Relaxed structures: Cmcm NaAlF4(010) on Cmc21 BaZnF4(010)

4 cells of NaAlF4(010) on 3 of BaZnF4(010), with [100] along [10-1]; the film is strained by +0.1% and −3.2% in the plane and +1.3% along its normal. The learned potential PET-MAD placed the film on the substrate, for up to three pairs of terminations. DFT then relaxed up to 6 Å on each side of the interface, with the rest of the substrate held and the rest of the film rigid, and the same atoms of each slab alone.

The interface (24 Al, 18 Ba, 168 F, 24 Na and 18 Zn atoms), relaxed in r2SCAN+rVV10:
252
Lattice="4.2128 5.7647 0 -8.4256 5.7647 0 0 0 56" pbc="T T F"
F -6.321 4.337 6.896
F -2.108 4.337 6.896
F 2.104 4.337 6.896
F -2.107 1.526 7.324
F -6.319 7.291 7.324
F -2.107 7.291 7.324
Ba -4.216 2.943 7.836
Ba -0.003 2.943 7.836
Ba -4.216 8.707 7.836
Zn -6.32 5.641 8.334
Zn -2.107 5.641 8.334
Zn 2.106 5.641 8.334
F -4.212 5.594 8.589
F 0.001 5.594 8.589
F -4.212 11.359 8.589
F -2.105 3.821 9.42
F 2.108 3.821 9.42
F -2.105 9.586 9.42
F -6.318 6.627 10.083
F -2.105 6.627 10.083
F 2.107 6.627 10.083
F 0.001 2.649 10.823
F -4.212 8.413 10.823
F 0.001 8.413 10.823
Zn -2.106 2.677 11.018
Zn -6.319 8.441 11.018
Zn -2.106 8.441 11.018
Ba -4.213 5.754 11.799
Ba 0 5.754 11.799
Ba -4.213 11.519 11.799
F -2.106 4.236 12.188
F 2.106 4.236 12.188
F -2.106 10.001 12.188
F -2.106 1.475 12.592
F -6.319 7.24 12.592
F -2.106 7.24 12.592
F -4.213 4.358 14.02
F 0 4.358 14.02
F -4.213 10.122 14.02
F 0 1.354 14.424
F -4.213 7.119 14.424
F 0 7.119 14.424
Ba -2.106 2.872 14.813
Ba -6.319 8.636 14.813
Ba -2.106 8.636 14.813
Zn -4.213 5.557 15.606
Zn 0 5.557 15.606
Zn -4.213 11.321 15.606
F -6.319 5.519 15.779
F -2.106 5.519 15.779
F 2.106 5.519 15.779
F -4.213 3.696 16.488
F 0 3.696 16.488
F -4.213 9.46 16.488
F 0 0.813 17.287
F -4.213 6.578 17.287
F 0 6.578 17.287
F -2.106 2.636 17.996
F -6.319 8.401 17.996
F -2.106 8.401 17.996
Zn 0 2.674 18.169
Zn -4.213 8.439 18.169
Zn 0 8.439 18.169
Ba -6.319 5.754 18.962
Ba -2.106 5.754 18.962
Ba 2.106 5.754 18.962
F -4.213 4.236 19.351
F 0 4.236 19.351
F -4.213 10.001 19.351
F 0 1.475 19.756
F -4.213 7.24 19.756
F 0 7.24 19.756
F -6.319 4.358 21.183
F -2.106 4.358 21.183
F 2.106 4.358 21.183
F -6.319 7.119 21.587
F -2.106 7.119 21.587
F 2.106 7.119 21.587
Ba -0.006 2.877 21.988
Ba -4.221 8.623 21.999
Ba 0.009 8.625 21.968
Zn -6.333 5.551 22.724
F -0.007 5.508 22.795
Zn -2.054 5.558 22.775
Zn 2.06 5.578 22.786
F -4.167 5.578 22.945
F -4.233 11.268 23.004
F -2.199 3.7 23.665
F 2.112 3.739 23.66
F -1.993 9.57 23.782
F -6.279 6.639 24.319
F -1.983 6.733 24.381
F 1.948 6.621 24.473
F 0.001 2.474 24.965
F -4.194 8.551 25.119
Zn -6.38 8.478 25.317
Zn -1.995 2.705 25.404
Zn -2.137 8.464 25.452
F 0.015 8.519 25.515
Ba -4.214 5.68 25.767
Ba -4.171 11.394 25.947
F -1.953 4.42 26.277
F 1.955 4.305 26.48
Ba 0.008 6.049 26.541
F -6.239 4.269 26.636
F -6.303 7.222 26.744
F -2.409 7.149 26.9
F -1.806 1.47 26.951
Na 1.549 3.509 28.585
Na -5.339 3.907 28.789
F -0.618 7.51 28.898
F -4.819 10.527 28.913
Na -1.12 1.149 29.043
F -0.759 3.412 29.014
F -3.11 4.396 29.026
F -5.064 6.144 28.996
F 1.026 1.419 29.127
F 1.045 5.706 29.088
Na -2.882 6.632 29.055
F -3.101 8.731 29.115
Al -1.938 3.865 30.222
F -5.41 8.391 30.211
Al -4.054 9.637 30.242
F -2.698 2.192 30.266
F -1.227 5.542 30.347
Al -6.16 6.713 30.253
Al 0.166 6.713 30.262
F -6.895 5.064 30.418
F -0.785 3.285 31.528
F 3.367 4.761 31.47
F -4.931 6.223 31.52
F -0.812 7.689 31.457
F -3.099 4.374 31.551
F 1.049 5.926 31.604
F -7.248 7.298 31.603
F -3.219 8.749 31.613
F -1.01 1.077 32.74
F -5.258 3.985 32.736
F -2.804 6.624 32.736
Al 0.175 2.429 32.813
F 1.35 3.785 32.75
Al -4.036 5.307 32.808
Al 2.27 5.314 32.817
Al -1.95 8.2 32.807
F 1.184 1.732 34.091
F -0.842 3.134 34.087
F -3.029 4.614 34.091
F 3.29 4.614 34.091
F -5.055 6.016 34.087
F 1.265 6.016 34.087
F -0.923 7.497 34.091
F -2.948 8.899 34.087
Na -2.988 2.432 34.484
Na -7.201 5.314 34.484
Na -0.882 5.314 34.484
Na -5.094 8.197 34.484
Na 0.169 2.432 36.059
Na -4.043 5.314 36.059
Na 2.276 5.314 36.059
Na -1.937 8.196 36.059
F -1.977 1.73 36.453
F -4.003 3.134 36.456
F -6.19 4.613 36.453
F 0.129 4.613 36.453
F -8.216 6.016 36.456
F -1.896 6.016 36.456
F -4.084 7.495 36.453
F -6.109 8.899 36.456
Al -2.989 2.431 37.729
Al -7.201 5.313 37.729
Al -0.882 5.313 37.729
Al -5.095 8.195 37.729
F -1.935 3.872 37.78
F -6.148 6.755 37.78
F 0.171 6.754 37.78
F -4.042 9.637 37.78
F 0.175 0.266 39.017
F -1.931 1.711 39.008
F -4.038 3.148 39.017
F 2.281 3.148 39.017
F -6.144 4.593 39.008
F 0.176 4.593 39.008
F -1.931 6.031 39.017
F -4.037 7.476 39.008
F 0.171 2.432 40.24
F -4.042 5.315 40.24
F 2.278 5.315 40.24
F -1.935 8.197 40.24
Al -0.882 0.99 40.294
Al -5.094 3.873 40.294
Al 1.225 3.873 40.294
Al -2.988 6.755 40.294
F 0.13 0.291 41.57
F -1.895 1.693 41.566
F -4.083 3.173 41.57
F 2.237 3.173 41.57
F -6.108 4.575 41.566
F 0.211 4.575 41.566
F -1.976 6.055 41.57
F -4.001 7.457 41.566
Na -1.935 3.873 41.964
Na -6.148 6.756 41.964
Na 0.172 6.756 41.964
Na -4.041 9.638 41.964
Na -0.884 0.991 43.538
Na -5.097 3.873 43.538
Na 1.223 3.873 43.538
Na -2.99 6.755 43.538
F -0.924 3.171 43.932
F -2.95 4.575 43.936
F -5.137 6.054 43.932
F 1.182 6.054 43.932
F -7.162 7.457 43.936
F -0.843 7.457 43.936
F -3.03 8.936 43.932
F -5.056 10.34 43.936
Al -1.934 3.872 45.205
Al -6.147 6.754 45.205
Al 0.172 6.754 45.205
Al -4.04 9.637 45.205
F -2.99 2.433 45.258
F -7.202 5.315 45.258
F -0.883 5.315 45.258
F -5.096 8.197 45.258
F 1.236 1.702 46.506
F -0.87 3.145 46.48
F -2.977 4.585 46.506
F 3.342 4.585 46.506
F -5.083 6.027 46.48
F 1.236 6.027 46.48
F -0.871 7.467 46.506
F -2.976 8.91 46.48
F -0.879 0.989 47.718
F -5.092 3.871 47.718
F 1.227 3.871 47.718
F -2.986 6.754 47.718
Al 0.171 2.432 47.803
Al -4.042 5.315 47.803
Al 2.277 5.315 47.803
Al -1.936 8.197 47.803
F 1.191 1.731 49.043
F -0.871 3.148 49.016
F -3.022 4.614 49.043
F 3.298 4.614 49.043
F -5.084 6.031 49.016
F 1.235 6.031 49.016
F -0.915 7.496 49.043
F -2.978 8.913 49.016
Na -2.999 2.439 49.081
Na -7.212 5.321 49.081
Na -0.892 5.321 49.081
Na -5.105 8.203 49.081

The strained slab of Cmcm NaAlF4(010) alone (24 Al, 96 F and 24 Na atoms), relaxed in r2SCAN+rVV10:
144
Lattice="4.2128 5.7647 0 -8.4256 5.7647 0 0 0 33.6" pbc="T T F"
Na -0.726 0.871 6.737
Na -4.939 3.755 6.74
Na 1.059 3.992 6.731
Na -3.154 6.874 6.73
F -1.036 3.009 6.794
F -2.849 4.737 6.812
F -5.248 5.893 6.794
F 1.301 6.211 6.803
F -0.968 7.301 6.816
F -7.061 7.62 6.811
F -2.913 9.093 6.803
F -5.181 10.183 6.816
Al -1.935 3.868 8.026
Al -6.148 6.752 8.026
Al 0.17 6.751 8.031
Al -4.042 9.634 8.031
F -3.274 2.628 8.109
F -0.597 5.109 8.104
F -7.487 5.512 8.107
F -4.81 7.991 8.102
F 1.354 1.854 9.34
F -0.997 2.988 9.322
F -2.857 4.739 9.34
F -5.21 5.87 9.32
F 1.336 6.197 9.327
F -0.983 7.295 9.341
F -2.876 9.08 9.326
F -5.196 10.178 9.341
F -0.737 0.882 10.53
F -4.949 3.765 10.529
F 1.077 3.974 10.528
F -3.136 6.857 10.529
Al 0.171 2.427 10.601
Al -4.04 5.31 10.601
Al 2.278 5.308 10.603
Al -1.935 8.192 10.603
F 1.182 1.727 11.879
F -0.844 3.129 11.875
F -3.031 4.609 11.879
F 3.288 4.609 11.879
F -5.057 6.011 11.875
F 1.263 6.011 11.875
F -0.925 7.492 11.879
F -2.95 8.894 11.875
Na -2.99 2.427 12.273
Na -7.203 5.309 12.273
Na -0.883 5.309 12.273
Na -5.096 8.192 12.273
Na 0.168 2.427 13.847
Na -4.045 5.309 13.847
Na 2.274 5.309 13.847
Na -1.939 8.191 13.847
F -1.979 1.725 14.241
F -4.005 3.129 14.245
F -6.192 4.608 14.241
F 0.127 4.608 14.241
F -8.217 6.011 14.245
F -1.898 6.011 14.245
F -4.085 7.49 14.241
F -6.111 8.893 14.245
Al -2.99 2.426 15.517
Al -7.203 5.308 15.517
Al -0.884 5.308 15.517
Al -5.097 8.19 15.517
F -1.937 3.867 15.569
F -6.15 6.75 15.569
F 0.169 6.749 15.569
F -4.043 9.632 15.569
F 0.173 0.261 16.805
F -1.933 1.706 16.797
F -4.04 3.143 16.805
F 2.28 3.143 16.805
F -6.146 4.588 16.797
F 0.174 4.588 16.797
F -1.933 6.026 16.805
F -4.039 7.471 16.797
F 0.169 2.427 18.028
F -4.043 5.31 18.028
F 2.276 5.31 18.028
F -1.937 8.192 18.028
Al -0.883 0.985 18.082
Al -5.096 3.868 18.082
Al 1.223 3.868 18.082
Al -2.99 6.75 18.082
F 0.129 0.286 19.358
F -1.897 1.688 19.354
F -4.084 3.168 19.358
F 2.235 3.168 19.358
F -6.11 4.57 19.354
F 0.21 4.57 19.354
F -1.978 6.05 19.358
F -4.003 7.452 19.354
Na -1.937 3.868 19.752
Na -6.149 6.751 19.752
Na 0.17 6.751 19.752
Na -4.043 9.633 19.752
Na -0.886 0.986 21.327
Na -5.099 3.868 21.327
Na 1.221 3.868 21.327
Na -2.992 6.75 21.327
F -0.926 3.166 21.72
F -2.951 4.57 21.724
F -5.139 6.049 21.72
F 1.181 6.049 21.72
F -7.164 7.452 21.724
F -0.845 7.452 21.724
F -3.032 8.931 21.72
F -5.058 10.335 21.724
F -2.991 2.428 23.046
Al -1.936 3.867 22.993
F -7.204 5.31 23.046
F -0.885 5.31 23.046
Al -6.149 6.749 22.993
Al 0.171 6.749 22.993
F -5.098 8.192 23.046
Al -4.042 9.632 22.993
F 1.234 1.697 24.294
F -0.872 3.14 24.269
F -2.979 4.58 24.294
F 3.34 4.58 24.294
F -5.085 6.022 24.269
F 1.235 6.022 24.269
F -0.873 7.462 24.294
F -2.978 8.905 24.269
F -0.881 0.984 25.506
F -5.094 3.866 25.506
F 1.225 3.866 25.506
F -2.988 6.749 25.506
Al 0.169 2.427 25.591
Al -4.044 5.31 25.591
Al 2.275 5.31 25.591
Al -1.937 8.192 25.591
F 1.189 1.726 26.831
F -0.873 3.143 26.804
F -3.024 4.609 26.831
F 3.296 4.609 26.831
F -5.086 6.026 26.804
F 1.233 6.026 26.804
F -0.917 7.491 26.831
F -2.98 8.908 26.804
Na -3.001 2.434 26.87
Na -7.213 5.316 26.87
Na -0.894 5.316 26.87
Na -5.107 8.198 26.87
